Relaxed point defects in Bi3SbTe6 (R-3m)

Each is one defect in a periodic cell, named by the atoms that it adds and removes. Nearby atoms may have rearranged, and its site needn't be the most stable one. Unless it was free, the lattice is the bulk crystal's, which may come from another functional.

One interstitial Mn atom (Bi18MnSb6Te36, charge +3, atomic moments summing to 3.9 μB), relaxed in r2SCAN+rVV10:
61
Lattice="-4.3684 -2.5221 -10.4422 8.7367 5.0441 -10.4422 0 -15.1324 0" pbc="T T T"
Bi 4.427 -0.063 -18.867
Sb 4.332 -7.54 -18.794
Te 2.079 1.199 -17.201
Te 4.342 -10.017 -17.101
Te 2.231 -6.296 -17.121
Te 4.375 -2.531 -17.079
Te 0.006 -5.052 -14.25
Te 4.404 2.542 -14.296
Te 2.248 -8.799 -14.228
Te 6.503 -8.767 -14.231
Te 4.34 -5.078 -14.209
Te 6.608 -1.222 -14.228
Te 0.003 -12.716 -14.121
Te 2.097 -1.207 -14.12
Bi 2.279 -11.326 -12.488
Bi 0.025 -7.589 -12.513
Sb 4.365 -7.521 -12.532
Bi -2.157 -3.863 -12.465
Bi 6.543 -3.75 -12.51
Bi 4.435 0.07 -12.489
Bi 6.593 3.807 -12.543
Bi -2.232 -11.356 -12.446
Bi 2.156 -3.819 -12.447
Sb 0.004 0.002 -12.242
Te 4.389 -10.066 -10.486
Te 6.58 1.267 -10.487
Te -2.211 -13.876 -10.4
Te 0.017 -10.117 -10.446
Te -2.174 -6.319 -10.444
Te 2.185 -6.305 -10.443
Te 6.545 -6.29 -10.443
Te -0.018 -2.543 -10.402
Te 4.352 -2.493 -10.443
Te 2.184 1.261 -10.443
Sb 4.368 2.521 -8.641
Bi -0.065 -12.679 -8.397
Bi -2.176 -8.859 -8.378
Bi 2.214 -8.788 -8.446
Bi 6.526 -8.747 -8.423
Sb 0.004 -5.086 -8.354
Bi 4.345 -5.02 -8.375
Bi 2.092 -1.284 -8.398
Bi 6.603 -1.254 -8.444
Bi -2.222 -1.283 -8.345
Te 2.276 -11.403 -6.764
Te 4.368 0.105 -6.765
Te -2.238 -11.386 -6.658
Te 0.03 -7.528 -6.682
Te -2.135 -3.841 -6.656
Te 2.121 -3.811 -6.657
Te 4.363 -7.557 -6.638
Te -0.033 -0.019 -6.591
Mn 4.366 2.522 -5.222
Te -0.007 -10.079 -3.809
Te 2.138 -6.312 -3.765
Te 0.028 -2.594 -3.785
Te 2.292 1.325 -3.689
Sb 0.037 -5.071 -2.089
Bi -0.057 -12.547 -2.023
Te 0 -7.566 -0.001
Te 0 0.001 -0.001

One interstitial Mn atom (Bi18MnSb6Te36, charge +1, atomic moments summing to 3.9 μB), relaxed in r2SCAN+rVV10:
61
Lattice="-4.3684 -2.5221 -10.4422 8.7367 5.0441 -10.4422 0 -15.1324 0" pbc="T T T"
Bi 4.408 -0.065 -18.881
Sb 4.353 -7.573 -18.843
Te 2.253 -6.327 -17.156
Te 2.242 -13.835 -17.084
Te 4.359 -10.02 -17.132
Te 4.371 -2.535 -17.084
Te 4.408 -12.585 -14.265
Te 0.008 -5.079 -14.254
Te -0.004 -12.698 -14.187
Te 2.253 -8.812 -14.198
Te 6.508 -8.786 -14.198
Te 4.357 -5.105 -14.204
Te 2.106 -1.22 -14.187
Te 6.602 -1.21 -14.195
Bi -2.221 -11.33 -12.5
Bi 2.258 -11.348 -12.478
Bi 0.015 -7.6 -12.511
Bi -2.147 -3.818 -12.497
Bi 2.186 -3.824 -12.5
Bi 6.531 -3.754 -12.51
Bi 4.407 0.065 -12.479
Bi 6.59 3.804 -12.486
Sb 4.387 -7.594 -12.443
Sb 0.049 0.029 -12.332
Te 4.374 -10.077 -10.468
Te 2.184 -6.305 -10.451
Te 2.17 1.252 -10.45
Te 6.563 1.26 -10.467
Te -2.175 -13.869 -10.433
Te 0.003 -10.106 -10.448
Te -2.181 -6.3 -10.448
Te 6.558 -6.306 -10.448
Te -4.36 -2.517 -10.448
Te 0.006 -2.517 -10.434
Te 4.357 -2.51 -10.445
Bi 2.195 -8.774 -8.452
Bi 6.604 -1.277 -8.451
Bi -0.058 -12.665 -8.408
Bi -2.191 -8.843 -8.409
Bi 6.519 -8.757 -8.438
Sb -0.013 -5.055 -8.402
Bi 4.351 -5.04 -8.408
Bi -2.202 -1.27 -8.393
Bi 2.109 -1.284 -8.409
Sb 4.339 -12.625 -8.204
Te -2.245 -11.376 -6.686
Te 0.013 -7.496 -6.714
Te -2.133 -3.826 -6.696
Te 2.127 -3.823 -6.686
Te 2.107 -11.291 -6.616
Te 4.361 -7.556 -6.645
Te 4.381 -0.092 -6.616
Te -0.022 -0.014 -6.616
Mn 4.369 -12.608 -5.436
Te -0.027 -10.064 -3.816
Te 2.123 -6.289 -3.76
Te 0.012 -2.583 -3.761
Te 2.251 1.299 -3.768
Bi -0.009 -12.559 -2.053
Sb -0.013 -5.013 -1.999
Te -0.002 -7.567 -0.008

One interstitial Mn atom (Bi18MnSb6Te36, charge -1, atomic moments summing to 3.8 μB), relaxed in r2SCAN+rVV10:
61
Lattice="-4.3684 -2.5221 -10.4422 8.7367 5.0441 -10.4422 0 -15.1324 0" pbc="T T T"
Sb 4.361 -7.556 -18.85
Bi 4.354 -0.018 -18.803
Te 4.354 -9.995 -17.112
Te 2.221 -6.33 -17.092
Te 2.105 -13.862 -17.048
Te 4.356 -2.571 -16.967
Mn 4.354 -0.009 -15.734
Te 0.057 -5.048 -14.311
Te 2.183 -1.225 -14.273
Te 6.591 -1.247 -14.262
Te 4.382 2.522 -14.344
Te -0.005 -12.663 -14.194
Te 2.265 -8.834 -14.236
Te 6.52 -8.8 -14.24
Te 4.382 -5.139 -14.222
Bi -2.199 -11.333 -12.516
Bi 2.167 -11.321 -12.454
Sb 4.376 -7.58 -12.491
Bi 0.023 -7.545 -12.525
Bi -2.129 -3.788 -12.492
Bi 2.214 -3.803 -12.499
Bi 6.555 -3.82 -12.472
Bi 4.39 0.024 -12.475
Bi 6.589 3.784 -12.497
Sb -0.037 -15.088 -12.431
Te -2.176 -6.321 -10.503
Te 8.723 -2.513 -10.452
Te -2.177 -13.879 -10.44
Te 2.186 -13.854 -10.391
Te 0.001 -10.087 -10.449
Te 4.384 -10.096 -10.436
Te 2.181 -6.296 -10.45
Te 6.555 -6.306 -10.446
Te 0 -2.521 -10.446
Te 4.361 -2.52 -10.407
Te 6.552 1.261 -10.448
Sb 0.038 -5.089 -8.474
Bi -2.215 -16.366 -8.397
Bi -0.029 -12.624 -8.358
Bi -2.163 -8.847 -8.445
Bi 2.193 -8.839 -8.381
Bi 6.555 -8.792 -8.425
Bi 4.359 -5.07 -8.37
Bi 2.134 -1.254 -8.398
Bi 6.516 -1.264 -8.396
Sb 4.316 2.492 -8.439
Te 2.215 -11.364 -6.653
Te -2.261 -11.341 -6.664
Te 0.003 -7.508 -6.699
Te 2.113 -3.822 -6.705
Te 4.349 0.064 -6.689
Te -0.052 -15.125 -6.582
Te 4.375 -7.596 -6.605
Te -2.161 -3.81 -6.616
Te -0.005 -10.058 -3.852
Te 2.152 -6.283 -3.797
Te 0.023 -2.583 -3.759
Te 2.258 1.303 -3.748
Bi 0.013 -12.591 -2.068
Sb 0.047 -5.012 -2.015
Te 0.012 0.004 -0.045

One interstitial Mn atom (Bi18MnSb6Te36, charge -3, atomic moments summing to 3.8 μB), loosely relaxed in r2SCAN+rVV10:
61
Lattice="-4.3684 -2.5221 -10.4422 8.7367 5.0441 -10.4422 0 -15.1324 0" pbc="T T T"
Sb 4.361 -7.575 -18.818
Bi 4.319 -0.024 -18.797
Te 4.345 -10.023 -17.063
Te 2.229 -6.363 -17.056
Te 2.104 -13.902 -17.037
Te 4.341 -2.611 -16.906
Mn 4.357 -0.028 -15.766
Te 2.171 -1.215 -14.369
Te 4.411 2.512 -14.396
Te 0.021 -12.638 -14.26
Te 2.277 -8.822 -14.276
Te 6.519 -8.787 -14.263
Te 4.401 -5.112 -14.275
Te 0.062 -5.035 -14.342
Te 6.583 -1.184 -14.288
Sb -0.008 -15.107 -12.457
Bi -2.181 -11.346 -12.533
Bi 2.18 -11.321 -12.48
Sb 4.373 -7.554 -12.516
Bi 0.04 -7.533 -12.524
Bi -2.134 -3.771 -12.515
Bi 2.217 -3.77 -12.514
Bi 6.577 -3.823 -12.497
Bi 4.396 0.019 -12.459
Bi 6.586 3.776 -12.515
Te -2.161 -13.889 -10.451
Te 0.009 -10.09 -10.451
Te -2.162 -6.311 -10.502
Te 6.559 -6.297 -10.453
Te 6.537 1.257 -10.453
Te 2.163 -13.854 -10.38
Te 4.377 -10.097 -10.431
Te 2.179 -6.283 -10.448
Te 0.002 -2.524 -10.445
Te 4.363 -2.536 -10.388
Sb 0.011 -5.07 -8.461
Bi -2.21 -16.395 -8.391
Sb 4.299 -12.635 -8.434
Bi -2.159 -8.857 -8.417
Bi 2.177 -8.824 -8.356
Bi 6.529 -8.767 -8.407
Bi 4.36 -5.088 -8.358
Bi 2.134 -1.269 -8.377
Bi 6.519 -1.266 -8.377
Bi -0.042 -12.636 -8.348
Te 2.127 -3.849 -6.672
Te 4.349 0.052 -6.661
Te 2.2 -11.368 -6.624
Te -2.276 -11.35 -6.606
Te -0.021 -7.526 -6.629
Te -0.059 -15.141 -6.543
Te 4.356 -7.63 -6.522
Te -2.14 -3.811 -6.545
Te 0.011 -10.017 -3.922
Te 2.247 -13.804 -3.79
Te 2.151 -6.265 -3.812
Te 0.025 -2.568 -3.8
Bi 0.015 -12.572 -2.076
Sb 0.052 -5.009 -2.022
Te 0.007 -15.108 -0.054
Te -0.006 -7.557 -0.012

One interstitial Mn atom (Bi18MnSb6Te36, charge -2, atomic moments summing to 2.2 μB), loosely relaxed in r2SCAN+rVV10:
61
Lattice="-4.3684 -2.5221 -10.4422 8.7367 5.0441 -10.4422 0 -15.1324 0" pbc="T T T"
Sb 4.379 -7.604 -18.879
Bi 4.346 -0.04 -18.841
Te 4.351 -10.013 -17.12
Te 2.213 -6.326 -17.088
Te 4.363 -2.54 -17.02
Te 2.267 1.309 -16.985
Te 0.034 -12.619 -14.337
Te 0.02 -5.054 -14.316
Te 2.18 -1.225 -14.331
Te 4.421 2.55 -14.293
Te 2.25 -8.8 -14.225
Te 6.502 -8.771 -14.203
Te 4.371 -5.086 -14.241
Te 6.61 -1.222 -14.224
Bi 2.229 -11.356 -12.513
Bi -2.225 -11.308 -12.501
Bi 0.01 -7.576 -12.522
Bi -2.138 -3.78 -12.5
Bi 2.198 -3.84 -12.499
Bi 6.55 -3.774 -12.521
Bi 4.384 0.037 -12.514
Bi 6.579 3.796 -12.481
Sb 4.398 -7.603 -12.436
Sb 0.085 0.049 -12.442
Te 4.361 -10.096 -10.457
Te 6.541 1.253 -10.461
Te -2.175 -13.861 -10.423
Te 0.013 -10.111 -10.445
Te -2.185 -6.295 -10.445
Te 2.185 -6.303 -10.447
Te 6.56 -6.312 -10.446
Te -4.365 -2.519 -10.443
Te 0.011 -2.518 -10.426
Te 4.356 -2.5 -10.444
Te 2.174 1.256 -10.449
Bi -0.022 -12.645 -8.375
Bi -2.183 -8.834 -8.372
Bi 2.171 -8.764 -8.4
Bi 6.509 -8.825 -8.394
Sb -0.026 -5.012 -8.439
Bi 4.36 -5.04 -8.372
Bi -2.206 -1.275 -8.404
Bi 2.139 -1.261 -8.376
Bi 6.6 -1.304 -8.402
Sb 4.282 2.473 -8.37
Te -2.245 -11.379 -6.661
Te -2.13 -3.841 -6.681
Te 2.126 -3.819 -6.66
Te 4.348 -7.559 -6.574
Te -0.004 -7.53 -6.643
Te -0.047 -0.026 -6.591
Te 2.143 -11.354 -6.548
Te 4.341 -0.028 -6.548
Mn 4.371 -12.601 -5.277
Te 0.003 -10.068 -3.874
Te 2.152 1.242 -3.89
Te 2.154 -6.283 -3.803
Te 0.021 -2.597 -3.768
Bi 0.028 -12.57 -2.053
Sb -0.012 -5.001 -1.996
Te 0.002 -7.566 -0.004

One interstitial Mn atom (Bi18MnSb6Te36, atomic moments summing to 3.2 μB), loosely relaxed in r2SCAN+rVV10:
61
Lattice="-4.3684 -2.5221 -10.4422 8.7367 5.0441 -10.4422 0 -15.1324 0" pbc="T T T"
Bi 4.39 -0.056 -18.881
Sb 4.358 -7.574 -18.84
Te 2.248 -6.321 -17.16
Te 4.355 -10.022 -17.135
Te 4.379 -2.531 -17.094
Te 2.217 1.28 -17.063
Te 4.41 -12.584 -14.261
Te 0.011 -12.697 -14.221
Te 2.251 -8.8 -14.206
Te 6.512 -8.777 -14.195
Te 0.006 -5.086 -14.245
Te 4.353 -5.102 -14.198
Te 2.115 -1.206 -14.229
Te 6.607 -1.216 -14.206
Bi -2.229 -11.324 -12.483
Bi 2.245 -11.349 -12.482
Bi 0.009 -7.598 -12.507
Bi -2.145 -3.803 -12.493
Bi 2.185 -3.833 -12.482
Bi 6.529 -3.76 -12.507
Bi 4.396 0.053 -12.486
Bi 6.581 3.8 -12.482
Sb 4.383 -7.599 -12.441
Sb 0.063 0.034 -12.368
Te 4.376 -10.079 -10.472
Te 2.185 -6.301 -10.457
Te -4.355 -2.516 -10.452
Te 2.168 1.251 -10.459
Te 6.563 1.262 -10.473
Te -2.169 -13.87 -10.43
Te 0.012 -10.118 -10.449
Te -2.179 -6.298 -10.45
Te 6.56 -6.303 -10.45
Te 0.008 -2.512 -10.429
Te 4.351 -2.494 -10.447
Bi 2.197 -8.78 -8.456
Bi 6.601 -1.271 -8.454
Bi -0.042 -12.654 -8.413
Bi -2.19 -8.846 -8.413
Bi 6.518 -8.78 -8.437
Sb -0.013 -5.051 -8.396
Bi 4.349 -5.039 -8.412
Bi -2.189 -1.264 -8.398
Bi 2.125 -1.276 -8.414
Sb 4.344 2.508 -8.173
Te -2.246 -11.37 -6.68
Te 4.366 -7.552 -6.656
Te 0.016 -7.507 -6.717
Te -2.138 -3.828 -6.696
Te 2.134 -3.829 -6.681
Te 2.102 -11.305 -6.573
Te 4.367 -0.094 -6.573
Te -0.017 -0.011 -6.625
Mn 4.346 2.511 -5.434
Te -0.033 -10.064 -3.806
Te 2.127 -6.29 -3.756
Te 0.019 -2.583 -3.755
Te 2.25 1.3 -3.785
Bi 0.003 -12.565 -2.047
Sb -0.022 -5.014 -1.999
Te 0.003 -7.567 -0.015

One interstitial Mn atom (Bi18MnSb6Te36, charge +2, atomic moments summing to 4.6 μB), relaxed in r2SCAN+rVV10:
61
Lattice="-4.3684 -2.5221 -10.4422 8.7367 5.0441 -10.4422 0 -15.1324 0" pbc="T T T"
Bi 4.424 -0.059 -18.87
Sb 4.336 -7.555 -18.811
Te 2.115 1.222 -17.209
Te 4.348 -10.022 -17.107
Te 2.242 -6.314 -17.13
Te 4.377 -2.534 -17.08
Te 4.397 2.54 -14.289
Te 2.245 -8.798 -14.221
Te 6.506 -8.772 -14.224
Te 0.007 -5.054 -14.248
Te 4.352 -5.093 -14.198
Te 6.607 -1.226 -14.222
Te -0.008 -12.7 -14.138
Te 2.102 -1.223 -14.136
Bi -2.231 -11.347 -12.451
Bi 2.272 -11.328 -12.486
Bi 0.031 -7.584 -12.504
Sb 4.378 -7.53 -12.517
Bi -2.159 -3.859 -12.46
Bi 6.554 -3.746 -12.499
Bi 4.431 0.066 -12.487
Bi 6.59 3.805 -12.534
Bi 2.165 -3.824 -12.449
Sb -0.009 -15.135 -12.265
Te 4.38 -10.076 -10.477
Te 6.57 1.264 -10.478
Te -2.201 -13.873 -10.41
Te 0.013 -10.108 -10.445
Te -2.175 -6.319 -10.444
Te 2.185 -6.305 -10.443
Te 6.545 -6.289 -10.443
Te -0.01 -2.533 -10.41
Te 4.357 -2.501 -10.442
Te 2.185 1.261 -10.443
Sb 4.378 2.526 -8.622
Bi -0.062 -12.674 -8.401
Bi -2.184 -8.863 -8.388
Bi 2.206 -8.785 -8.438
Bi 6.529 -8.75 -8.427
Sb -0.008 -5.078 -8.37
Bi 4.338 -5.025 -8.384
Bi -2.22 -1.281 -8.354
Bi 2.098 -1.281 -8.401
Bi 6.601 -1.263 -8.437
Te -2.238 -11.383 -6.664
Te 2.268 -11.387 -6.75
Te 0.018 -7.516 -6.689
Te -2.137 -3.836 -6.664
Te 2.125 -3.812 -6.666
Te 4.379 0.091 -6.75
Te 4.363 -7.555 -6.639
Te -0.026 -0.016 -6.599
Mn 4.369 2.522 -5.222
Te -0.007 -10.075 -3.807
Te 2.127 -6.296 -3.757
Te 0.023 -2.589 -3.779
Te 2.254 1.302 -3.679
Sb 0.033 -5.055 -2.075
Bi -0.055 -12.55 -2.018
Te 0.001 -7.566 -0.001
Te 0.001 0.001 -0.001
